Relaxed structures: I4/mmm In(101) on P4/nmm SmSF(001)

5 cells of In(101) on 3 of SmSF(001), with [1-3-1] along [110]; the film is strained by −1.2% and −4.7% in the plane and +4.9% along its normal. The learned potential PET-MAD placed the film on the substrate, for up to three pairs of terminations. DFT then relaxed up to 6 Å on each side of the interface, with the rest of the substrate held and the rest of the film rigid, and the same atoms of each slab alone.

The interface (F18In25S18Sm18), relaxed in r2SCAN+rVV10:
79
Lattice="3.8662 3.8662 0 -7.7325 3.8662 0 0 0 46.08" pbc="T T F"
S -5.793 3.867 6.787
S -1.927 3.867 6.787
S 1.939 3.867 6.787
Sm -3.858 1.929 7.716
Sm 0.008 1.929 7.716
Sm -3.858 5.796 7.716
F -1.929 1.933 9.221
F -7.725 3.866 9.221
F -3.859 3.866 9.221
F 0.008 3.866 9.221
F -5.796 5.8 9.221
F -1.929 5.8 9.221
Sm -5.801 3.866 10.744
Sm -1.935 3.866 10.744
Sm 1.931 3.866 10.744
S -3.866 1.933 11.549
S 0 1.933 11.549
S -3.866 5.799 11.549
S -5.799 3.866 13.568
S -1.933 3.866 13.568
S 1.933 3.866 13.568
Sm -3.866 1.933 14.426
Sm 0 1.933 14.426
Sm -3.866 5.799 14.426
F 0 0 15.985
F -1.933 1.933 15.985
F 1.933 1.933 15.985
F -3.866 3.866 15.985
F 0 3.866 15.985
F -1.933 5.799 15.985
Sm -5.799 3.866 17.544
Sm -1.933 3.866 17.544
Sm 1.933 3.866 17.544
S -3.866 1.933 18.402
S 0 1.933 18.402
S -3.866 5.799 18.402
S -5.799 3.866 20.422
S -1.933 3.866 20.422
S 1.933 3.866 20.422
Sm 0.001 1.931 21.243
Sm -3.869 5.8 21.241
Sm -0.001 5.799 21.235
F -1.945 1.926 22.837
F -3.873 3.86 22.837
F 0.003 3.873 22.836
F -1.93 5.803 22.839
F -3.87 7.725 22.846
F -5.798 5.799 22.85
Sm -1.933 3.86 24.316
Sm -5.813 3.872 24.355
Sm 1.934 3.859 24.369
S -0.025 1.942 25.296
S -3.848 5.775 25.307
S -0.009 5.801 25.305
In -3.995 2.037 28.114
In -0.927 2.822 28.112
In 2.175 3.596 28.141
In -3.215 5.115 28.11
In -6.282 4.312 28.162
In -0.334 1.103 30.85
In -2.674 3.414 30.926
In 0.424 4.188 30.879
In -4.975 5.746 30.869
In -1.891 6.503 30.918
In -1.861 1.545 33.707
In 1.232 2.318 33.707
In -4.18 3.864 33.707
In -1.087 4.638 33.707
In -3.407 6.957 33.707
In -3.644 2.044 36.498
In -0.551 2.817 36.498
In 2.542 3.591 36.498
In -5.964 4.364 36.498
In -2.871 5.137 36.498
In -0.012 1.014 39.286
In -2.332 3.334 39.286
In 0.761 4.107 39.286
In -4.652 5.654 39.286
In -1.559 6.427 39.286

The strained slab of I4/mmm In(101) alone (In25), relaxed in r2SCAN+rVV10:
25
Lattice="3.8662 3.8662 0 -7.7325 3.8662 0 0 0 25.6" pbc="T T F"
In -3.965 2.151 7.236
In -0.872 2.924 7.242
In 2.22 3.698 7.239
In -6.286 4.47 7.229
In -3.192 5.243 7.227
In -0.315 1.199 9.97
In -2.637 3.522 9.969
In 0.457 4.294 9.973
In -4.955 5.838 9.965
In -1.864 6.613 9.964
In -2.106 1.622 12.803
In 0.987 2.395 12.803
In -4.426 3.942 12.803
In -1.333 4.715 12.803
In -3.652 7.035 12.803
In -3.89 2.122 15.594
In -0.797 2.895 15.594
In 2.296 3.668 15.594
In -6.209 4.441 15.594
In -3.116 5.215 15.594
In -0.258 1.091 18.382
In -2.578 3.411 18.382
In 0.515 4.184 18.382
In -4.897 5.731 18.382
In -1.804 6.504 18.382
